Relaxed structures from a DFT study of the reaction H2S(g) → SH* + H* (dissociative adsorption) at the two atoms of one dimer (bare Si and bare Si) on otherwise H-covered Si(001)-2×1

They can include metastable forms and reference structures, such as a clean host or a free molecule. Learned potentials proposed many of the starting structures, and made any amorphous part.

A slab (H48SSi112), relaxed in r2SCAN+rVV10 with the first 64 atoms held:
161
Lattice="15.3748 0 0 0 15.3748 0 0 0 25" pbc="T T F"
H 1.922 0.789 6
H 5.766 0.789 6
H 9.609 0.789 6
H 13.453 0.789 6
H 1.922 3.055 6
H 5.766 3.055 6
H 9.609 3.055 6
H 13.453 3.055 6
H 1.922 4.633 6
H 5.766 4.633 6
H 9.609 4.633 6
H 13.453 4.633 6
H 1.922 6.899 6
H 5.766 6.899 6
H 9.609 6.899 6
H 13.453 6.899 6
H 1.922 8.476 6
H 5.766 8.476 6
H 9.609 8.476 6
H 13.453 8.476 6
H 1.922 10.742 6
H 5.766 10.742 6
H 9.609 10.742 6
H 13.453 10.742 6
H 1.922 12.32 6
H 5.766 12.32 6
H 9.609 12.32 6
H 13.453 12.32 6
H 1.922 14.586 6
H 5.766 14.586 6
H 9.609 14.586 6
H 13.453 14.586 6
Si 1.922 1.922 6.968
Si 5.766 1.922 6.968
Si 9.609 1.922 6.968
Si 13.453 1.922 6.968
Si 1.922 5.766 6.968
Si 5.766 5.766 6.968
Si 9.609 5.766 6.968
Si 13.453 5.766 6.968
Si 1.922 9.609 6.968
Si 5.766 9.609 6.968
Si 9.609 9.609 6.968
Si 13.453 9.609 6.968
Si 1.922 13.453 6.968
Si 5.766 13.453 6.968
Si 9.609 13.453 6.968
Si 13.453 13.453 6.968
Si 0 1.922 8.327
Si 3.844 1.922 8.327
Si 7.687 1.922 8.327
Si 11.531 1.922 8.327
Si 0 5.766 8.327
Si 3.844 5.766 8.327
Si 7.687 5.766 8.327
Si 11.531 5.766 8.327
Si 0 9.609 8.327
Si 3.844 9.609 8.327
Si 7.687 9.609 8.327
Si 11.531 9.609 8.327
Si 0 13.453 8.327
Si 3.844 13.453 8.327
Si 7.687 13.453 8.327
Si 11.531 13.453 8.327
Si 3.878 0 9.686
Si 7.657 0 9.685
Si 11.564 0 9.685
Si 15.342 0 9.683
Si 3.874 3.843 9.684
Si 7.655 3.842 9.682
Si 11.566 3.843 9.684
Si 15.335 3.846 9.688
Si 3.874 7.687 9.682
Si 7.662 7.687 9.683
Si 11.57 7.687 9.684
Si 15.338 7.687 9.685
Si 3.873 11.532 9.683
Si 7.655 11.533 9.68
Si 11.568 11.533 9.682
Si 15.335 11.529 9.688
Si 9.611 11.538 10.948
Si 1.922 0 10.958
Si 9.61 0 10.963
Si 1.919 3.844 10.958
Si 9.61 3.84 10.953
Si 1.92 7.687 10.957
Si 9.615 7.686 10.958
Si 1.919 11.531 10.958
Si 5.769 0.001 11.128
Si 13.454 0 11.126
Si 5.766 3.839 11.12
Si 13.448 3.854 11.138
Si 5.768 7.686 11.115
Si 13.455 7.686 11.134
Si 5.765 11.537 11.118
Si 13.448 11.521 11.138
Si 1.921 1.922 12.274
Si 9.614 1.923 12.275
Si 1.916 5.767 12.274
Si 9.65 5.76 12.27
Si 1.916 9.608 12.274
Si 9.653 9.617 12.26
Si 1.921 13.453 12.274
Si 9.613 13.451 12.275
Si 5.769 1.923 12.531
Si 13.451 1.923 12.526
Si 5.764 5.766 12.515
Si 5.76 9.609 12.509
Si 13.429 9.599 12.548
Si 5.768 13.452 12.53
Si 13.452 13.452 12.525
Si 13.428 5.775 12.551
Si 7.806 5.736 13.735
Si 7.806 9.638 13.718
Si 0.108 1.923 13.768
Si 3.736 1.921 13.766
Si 7.802 1.924 13.771
Si 11.425 1.93 13.771
Si 0.103 5.769 13.769
Si 3.737 5.761 13.76
Si 11.406 5.853 13.818
Si 11.406 9.52 13.813
Si 0.103 9.606 13.769
Si 3.736 9.614 13.76
Si 11.425 13.446 13.77
Si 0.108 13.453 13.767
Si 3.735 13.455 13.766
Si 7.8 13.451 13.773
Si 8.649 7.693 14.728
Si 0.717 0 14.986
Si 3.126 0.001 14.987
Si 8.413 0 14.99
Si 10.821 0 14.985
Si 0.717 3.846 14.986
Si 3.125 3.843 14.984
Si 8.437 3.843 14.987
Si 10.845 3.872 14.977
Si 0.72 7.688 14.993
Si 3.131 7.687 14.973
Si 0.715 11.529 14.985
Si 3.123 11.533 14.983
Si 8.441 11.525 14.976
Si 10.849 11.5 14.972
Si 10.969 7.689 15.292
H 0.185 -0.001 16.382
H 3.663 0 16.38
H 7.877 -0.001 16.384
H 11.351 -0.001 16.381
H 0.189 3.843 16.383
H 3.666 3.85 16.378
H 11.351 3.842 16.383
H 7.882 3.87 16.376
H 0.204 7.688 16.393
H 3.694 7.689 16.364
H 0.188 11.531 16.383
H 3.662 11.528 16.377
H 7.885 11.482 16.368
H 11.348 11.528 16.381
H 6.337 7.852 16.576
S 7.631 7.63 16.9
H 7.836 8.922 17.23

A slab (H48SSi112), relaxed in r2SCAN+rVV10 with the first 64 atoms held:
161
Lattice="15.3748 0 0 0 15.3748 0 0 0 25" pbc="T T F"
H 1.922 0.789 6
H 5.766 0.789 6
H 9.609 0.789 6
H 13.453 0.789 6
H 1.922 3.055 6
H 5.766 3.055 6
H 9.609 3.055 6
H 13.453 3.055 6
H 1.922 4.633 6
H 5.766 4.633 6
H 9.609 4.633 6
H 13.453 4.633 6
H 1.922 6.899 6
H 5.766 6.899 6
H 9.609 6.899 6
H 13.453 6.899 6
H 1.922 8.476 6
H 5.766 8.476 6
H 9.609 8.476 6
H 13.453 8.476 6
H 1.922 10.742 6
H 5.766 10.742 6
H 9.609 10.742 6
H 13.453 10.742 6
H 1.922 12.32 6
H 5.766 12.32 6
H 9.609 12.32 6
H 13.453 12.32 6
H 1.922 14.586 6
H 5.766 14.586 6
H 9.609 14.586 6
H 13.453 14.586 6
Si 1.922 1.922 6.968
Si 5.766 1.922 6.968
Si 9.609 1.922 6.968
Si 13.453 1.922 6.968
Si 1.922 5.766 6.968
Si 5.766 5.766 6.968
Si 9.609 5.766 6.968
Si 13.453 5.766 6.968
Si 1.922 9.609 6.968
Si 5.766 9.609 6.968
Si 9.609 9.609 6.968
Si 13.453 9.609 6.968
Si 1.922 13.453 6.968
Si 5.766 13.453 6.968
Si 9.609 13.453 6.968
Si 13.453 13.453 6.968
Si 0 1.922 8.327
Si 3.844 1.922 8.327
Si 7.687 1.922 8.327
Si 11.531 1.922 8.327
Si 0 5.766 8.327
Si 3.844 5.766 8.327
Si 7.687 5.766 8.327
Si 11.531 5.766 8.327
Si 0 9.609 8.327
Si 3.844 9.609 8.327
Si 7.687 9.609 8.327
Si 11.531 9.609 8.327
Si 0 13.453 8.327
Si 3.844 13.453 8.327
Si 7.687 13.453 8.327
Si 11.531 13.453 8.327
Si 3.878 0 9.686
Si 7.657 0 9.685
Si 11.564 0 9.685
Si 15.342 0 9.683
Si 3.873 3.843 9.683
Si 7.655 3.843 9.681
Si 11.568 3.842 9.682
Si 15.337 3.846 9.688
Si 3.874 7.688 9.682
Si 7.661 7.688 9.683
Si 11.57 7.688 9.684
Si 15.339 7.687 9.685
Si 3.873 11.531 9.684
Si 7.654 11.532 9.682
Si 11.566 11.532 9.683
Si 15.336 11.529 9.688
Si 9.611 3.838 10.95
Si 1.922 0.001 10.958
Si 9.61 0 10.962
Si 1.92 3.845 10.959
Si 1.921 7.688 10.958
Si 9.615 7.688 10.957
Si 1.919 11.53 10.959
Si 9.609 11.535 10.952
Si 5.769 0 11.128
Si 13.454 0 11.125
Si 5.765 3.84 11.12
Si 13.449 3.853 11.136
Si 5.767 7.688 11.116
Si 13.456 7.687 11.133
Si 5.765 11.534 11.122
Si 13.448 11.521 11.136
Si 1.922 1.923 12.274
Si 9.614 1.923 12.275
Si 1.92 5.767 12.277
Si 9.653 5.759 12.263
Si 1.918 9.609 12.276
Si 9.648 9.614 12.268
Si 1.921 13.453 12.273
Si 9.614 13.451 12.275
Si 5.768 1.923 12.53
Si 13.453 1.923 12.525
Si 5.76 5.767 12.514
Si 13.431 5.774 12.547
Si 5.759 9.608 12.516
Si 13.429 9.6 12.547
Si 5.768 13.451 12.53
Si 13.452 13.452 12.525
Si 7.807 5.739 13.721
Si 7.804 9.634 13.731
Si 0.109 1.923 13.768
Si 3.736 1.922 13.767
Si 7.801 1.923 13.771
Si 11.426 1.928 13.769
Si 0.104 5.769 13.768
Si 3.738 5.767 13.769
Si 11.409 5.855 13.813
Si 11.408 9.52 13.814
Si 0.102 9.606 13.767
Si 3.735 9.611 13.768
Si 11.426 13.445 13.769
Si 0.108 13.453 13.766
Si 3.734 13.454 13.766
Si 7.801 13.451 13.771
Si 8.66 7.685 14.733
Si 0.717 0 14.986
Si 3.125 0 14.986
Si 8.414 0 14.989
Si 10.822 -0.001 14.984
Si 0.717 3.847 14.986
Si 3.126 3.844 14.985
Si 8.441 3.849 14.976
Si 10.849 3.873 14.971
Si 0.718 7.688 14.991
Si 3.126 7.689 14.987
Si 0.714 11.529 14.984
Si 3.122 11.533 14.984
Si 8.439 11.528 14.98
Si 10.848 11.501 14.972
Si 10.98 7.686 15.294
H 0.185 0 16.381
H 3.662 0 16.381
H 7.878 0 16.384
H 11.352 0 16.38
H 0.188 3.843 16.383
H 3.667 3.848 16.378
H 11.35 3.845 16.379
H 7.888 3.886 16.369
H 0.193 7.688 16.388
H 3.669 7.69 16.38
H 0.186 11.532 16.381
H 3.657 11.534 16.38
H 7.888 11.497 16.373
H 11.351 11.53 16.38
S 7.417 7.638 16.783
H 8.044 6.59 17.358
H 8.148 8.532 17.481

A slab (H48SSi112), relaxed in r2SCAN+rVV10 with the first 64 atoms held:
161
Lattice="15.3748 0 0 0 15.3748 0 0 0 25" pbc="T T F"
H 1.922 0.789 6
H 5.766 0.789 6
H 9.609 0.789 6
H 13.453 0.789 6
H 1.922 3.055 6
H 5.766 3.055 6
H 9.609 3.055 6
H 13.453 3.055 6
H 1.922 4.633 6
H 5.766 4.633 6
H 9.609 4.633 6
H 13.453 4.633 6
H 1.922 6.899 6
H 5.766 6.899 6
H 9.609 6.899 6
H 13.453 6.899 6
H 1.922 8.476 6
H 5.766 8.476 6
H 9.609 8.476 6
H 13.453 8.476 6
H 1.922 10.742 6
H 5.766 10.742 6
H 9.609 10.742 6
H 13.453 10.742 6
H 1.922 12.32 6
H 5.766 12.32 6
H 9.609 12.32 6
H 13.453 12.32 6
H 1.922 14.586 6
H 5.766 14.586 6
H 9.609 14.586 6
H 13.453 14.586 6
Si 1.922 1.922 6.968
Si 5.766 1.922 6.968
Si 9.609 1.922 6.968
Si 13.453 1.922 6.968
Si 1.922 5.766 6.968
Si 5.766 5.766 6.968
Si 9.609 5.766 6.968
Si 13.453 5.766 6.968
Si 1.922 9.609 6.968
Si 5.766 9.609 6.968
Si 9.609 9.609 6.968
Si 13.453 9.609 6.968
Si 1.922 13.453 6.968
Si 5.766 13.453 6.968
Si 9.609 13.453 6.968
Si 13.453 13.453 6.968
Si 0 1.922 8.327
Si 3.844 1.922 8.327
Si 7.687 1.922 8.327
Si 11.531 1.922 8.327
Si 0 5.766 8.327
Si 3.844 5.766 8.327
Si 7.687 5.766 8.327
Si 11.531 5.766 8.327
Si 0 9.609 8.327
Si 3.844 9.609 8.327
Si 7.687 9.609 8.327
Si 11.531 9.609 8.327
Si 0 13.453 8.327
Si 3.844 13.453 8.327
Si 7.687 13.453 8.327
Si 11.531 13.453 8.327
Si 3.874 0 9.683
Si 7.653 0 9.684
Si 11.562 0 9.685
Si 15.34 0 9.686
Si 3.881 3.845 9.686
Si 7.653 3.843 9.682
Si 11.571 3.841 9.677
Si 15.346 3.843 9.684
Si 3.877 7.687 9.685
Si 7.65 7.687 9.687
Si 11.555 7.687 9.689
Si 15.342 7.687 9.685
Si 3.881 11.53 9.686
Si 7.653 11.531 9.682
Si 11.571 11.534 9.677
Si 15.346 11.532 9.683
Si 9.617 3.831 10.94
Si 9.616 11.544 10.941
Si 1.921 0 10.959
Si 9.607 0 10.959
Si 1.925 3.843 10.959
Si 1.922 7.687 10.96
Si 9.601 7.687 10.971
Si 1.925 11.532 10.959
Si 5.762 0 11.124
Si 13.449 0 11.129
Si 5.768 3.848 11.133
Si 13.456 3.838 11.122
Si 5.762 7.687 11.134
Si 13.447 7.687 11.123
Si 5.768 11.527 11.133
Si 13.456 11.537 11.122
Si 1.921 1.922 12.275
Si 9.604 1.922 12.272
Si 9.58 5.746 12.268
Si 1.923 5.765 12.275
Si 1.922 9.61 12.275
Si 9.579 9.628 12.268
Si 1.921 13.453 12.275
Si 9.605 13.453 12.272
Si 5.762 1.921 12.526
Si 13.45 1.923 12.533
Si 5.773 5.769 12.542
Si 13.461 5.763 12.52
Si 5.773 9.606 12.542
Si 13.461 9.612 12.52
Si 5.762 13.454 12.526
Si 13.45 13.452 12.533
Si 0.108 1.922 13.769
Si 3.733 1.922 13.769
Si 7.79 1.923 13.764
Si 11.414 1.922 13.769
Si 11.431 5.711 13.76
Si 0.11 5.762 13.77
Si 3.734 5.765 13.771
Si 7.802 5.8 13.795
Si 0.11 9.613 13.769
Si 3.734 9.61 13.77
Si 7.801 9.575 13.795
Si 11.43 9.664 13.76
Si 0.109 13.453 13.769
Si 3.732 13.453 13.769
Si 7.791 13.452 13.764
Si 11.414 13.454 13.769
Si 10.478 7.687 14.529
Si 0.717 0 14.989
Si 3.125 0 14.989
Si 8.396 0 14.983
Si 10.803 0 14.988
Si 0.718 3.841 14.991
Si 3.126 3.844 14.992
Si 8.367 3.849 14.991
Si 10.773 3.824 15.004
Si 0.709 7.687 14.986
Si 3.115 7.688 14.983
Si 0.718 11.533 14.991
Si 3.126 11.531 14.992
Si 8.368 11.527 14.991
Si 10.773 11.551 15.004
Si 8.271 7.688 15.154
H 0.18 0 16.382
H 3.66 0 16.383
H 7.86 0 16.376
H 11.34 0 16.381
H 0.178 3.844 16.383
H 3.661 3.844 16.385
H 7.844 3.831 16.389
H 11.33 3.849 16.387
H 0.174 7.687 16.38
H 3.634 7.691 16.383
H 0.178 11.531 16.383
H 3.661 11.531 16.385
H 7.845 11.544 16.388
H 11.33 11.527 16.387
H 7.142 7.544 17.529
H 5.241 7.419 17.863
S 6.344 7.486 18.624
